Relaxed surfaces of HfPdSrLi (P4/nmm)

Miller indices refer to the conventional cell with roughly a = 3.5 Å, c = 16.4 Å. A slab's termination, or an adsorbate's site, needn't be the most stable one. Unless it was free, the lattice is the bulk crystal's, which may come from another functional.

A (001) slab (2 Hf, 2 Li, 2 Pd and 2 Sr atoms), relaxed in RPBE with the first 4 atoms held:
8
Lattice="3.5232 0 0 0 3.5232 0 0 0 29.0131" pbc="T T F"
Hf 0.881 0.881 11.338
Hf 2.642 2.642 13.298
Pd 0.881 0.881 14.686
Sr 2.642 2.642 16.936
Sr 0.881 0.881 7.773
Pd 2.642 2.642 9.909
Li 0.881 0.881 19.816
Li 2.642 2.642 21.684

A (001) slab with N added as an adsorbate (4 Hf, 4 Li, 1 N, 4 Pd and 4 Sr atoms), relaxed in RPBE with the first 12 atoms held:
17
Lattice="3.5232 3.5232 0 -3.5232 3.5232 0 0 0 29.0131" pbc="T T F"
Li -0.881 2.642 6.079
Li 2.642 2.642 6.079
Li 0.881 0.881 7.947
Li 0.881 4.404 7.947
Sr -0.881 2.642 10.827
Sr 2.642 2.642 10.827
Pd 0.881 0.881 13.077
Pd 0.881 4.404 13.077
Hf -0.881 2.642 14.465
Hf 2.642 2.642 14.465
Hf 0.881 0.881 16.425
Hf 0.881 4.404 16.425
Pd -0.881 2.642 17.828
Pd 2.642 2.642 17.766
N -0.881 2.642 19.915
Sr 0.881 0.881 20.168
Sr 0.881 4.404 20.168
